Relaxed structures: F-43m CuBr(110) on I-42d CuGaSe2(110)

2 cells of CuBr(110) on 1 of CuGaSe2(110), with [1-1-2] along [1-11]; the film is strained by −0.5% and −1.8% in the plane and +1.6% along its normal. The learned potential PET-MAD placed the film on the substrate, for up to three pairs of terminations. DFT then relaxed up to 6 Å on each side of the interface, with the rest of the substrate held and the rest of the film rigid, and the same atoms of each slab alone.

The interface (24 Br, 36 Cu, 12 Ga and 24 Se atoms), relaxed in r2SCAN+rVV10:
96
Lattice="6.7912 0 0 -2.1829 6.4309 0 0 0 60.48" pbc="T T F"
Se 3.39 2.473 7.028
Se -1.146 5.7 7.369
Ga 3.076 0.388 7.948
Cu 5.298 3.41 7.973
Cu 2.5 3.028 9.169
Ga 6.724 0.004 9.367
Se 0.098 2.423 9.382
Se 2.306 5.522 9.378
Se 3.437 2.401 11.313
Ga -1.067 3.226 11.338
Cu 1.205 6.423 11.323
Se -1.071 5.647 11.357
Cu 0 0 13.316
Se 0.021 2.399 13.332
Ga 2.304 3.215 13.316
Se 2.343 5.639 13.301
Ga 3.396 0 15.294
Se 3.435 2.424 15.309
Cu -1.091 3.215 15.294
Se -1.07 5.615 15.279
Ga 0 0 17.272
Se 0.039 2.424 17.257
Cu 2.304 3.215 17.272
Se 2.326 5.615 17.287
Cu 3.396 0 19.25
Se 3.417 2.399 19.235
Ga -1.091 3.215 19.25
Se -1.052 5.639 19.265
Cu 0 0 21.228
Se 0.021 2.399 21.243
Ga 2.304 3.215 21.228
Se 2.343 5.639 21.213
Ga 3.396 0 23.206
Se 3.435 2.424 23.221
Cu -1.091 3.215 23.206
Se -1.07 5.615 23.19
Se 0.031 2.414 25.174
Cu 2.301 3.198 25.189
Se 2.332 5.602 25.182
Ga 4.605 6.425 25.178
Ga 5.671 3.214 27.148
Se -1.02 5.629 27.148
Se 3.405 2.368 27.157
Cu 1.26 6.384 27.162
Cu 6.682 0.014 28.95
Ga 2.212 3.385 28.991
Se -0.001 2.393 29.152
Se 2.284 5.708 29.185
Cu -1.089 3.323 30.989
Br 3.294 2.447 31.132
Cu 1.087 6.278 31.073
Br -1.257 5.731 31.192
Br -0.198 2.523 33.143
Cu 2.104 3.316 33.085
Cu 6.602 0.088 33.167
Br 2.119 5.737 33.215
Br 3.178 2.532 35.144
Cu 3.167 0.112 35.191
Cu 5.489 3.291 35.16
Br -1.294 5.721 35.185
Cu 6.571 0.075 37.178
Br -0.214 2.503 37.181
Cu 2.084 3.29 37.178
Br 2.091 5.719 37.181
Cu 3.176 0.075 39.198
Br 3.182 2.503 39.201
Cu 5.48 3.29 39.198
Br -1.305 5.719 39.201
Cu 6.571 0.075 41.218
Br -0.214 2.503 41.221
Cu 2.084 3.29 41.218
Br 2.091 5.719 41.221
Cu 3.176 0.075 43.238
Br 3.182 2.503 43.24
Cu 5.48 3.29 43.238
Br -1.305 5.719 43.24
Cu 6.571 0.075 45.257
Br -0.214 2.503 45.26
Cu 2.084 3.29 45.257
Br 2.091 5.719 45.26
Cu 3.176 0.075 47.277
Br 3.182 2.503 47.28
Cu 5.48 3.29 47.277
Br -1.305 5.719 47.28
Br -0.057 2.398 49.131
Br 2.247 5.613 49.131
Cu 6.674 0.008 49.572
Cu 2.187 3.224 49.572
Br 3.55 2.262 51.256
Br -0.937 5.478 51.256
Cu -0.768 2.927 51.365
Cu 1.536 6.143 51.365
Cu 6.194 0.368 52.164
Cu 1.707 3.583 52.164
Br 0.115 2.29 53.452
Br 2.419 5.505 53.452

The strained slab of F-43m CuBr(110) alone (24 Br and 24 Cu atoms), relaxed in r2SCAN+rVV10:
48
Lattice="6.7912 0 0 -2.1829 6.4309 0 0 0 35.84" pbc="T T F"
Br 3.51 2.291 6.68
Br -0.976 5.505 6.678
Cu 2.826 0.346 7.973
Cu 5.136 3.561 7.969
Cu 2.688 2.88 8.794
Cu -1.798 6.091 8.794
Br 0.175 2.245 8.887
Br 2.478 5.46 8.886
Cu 3.286 0.008 10.547
Cu 5.587 3.226 10.544
Br 3.349 2.396 11.035
Br -1.138 5.612 11.036
Cu 6.571 0.075 12.877
Br -0.214 2.503 12.88
Cu 2.084 3.29 12.877
Br 2.091 5.719 12.88
Cu 3.176 0.075 14.897
Br 3.182 2.503 14.9
Cu 5.48 3.29 14.897
Br -1.305 5.719 14.9
Cu 6.571 0.075 16.917
Br -0.214 2.503 16.92
Cu 2.084 3.29 16.917
Br 2.091 5.719 16.92
Cu 3.176 0.075 18.937
Br 3.182 2.503 18.94
Cu 5.48 3.29 18.937
Br -1.305 5.719 18.94
Cu 6.571 0.075 20.957
Br -0.214 2.503 20.96
Cu 2.084 3.29 20.957
Br 2.091 5.719 20.96
Cu 3.176 0.075 22.977
Br 3.182 2.503 22.979
Cu 5.48 3.29 22.977
Br -1.305 5.719 22.979
Br -0.057 2.398 24.831
Br 2.247 5.613 24.831
Cu 6.674 0.008 25.272
Cu 2.187 3.224 25.272
Br 3.55 2.262 26.955
Br -0.937 5.478 26.955
Cu -0.768 2.927 27.065
Cu 1.536 6.143 27.065
Cu 6.194 0.368 27.863
Cu 1.707 3.583 27.863
Br 0.115 2.29 29.152
Br 2.419 5.505 29.152
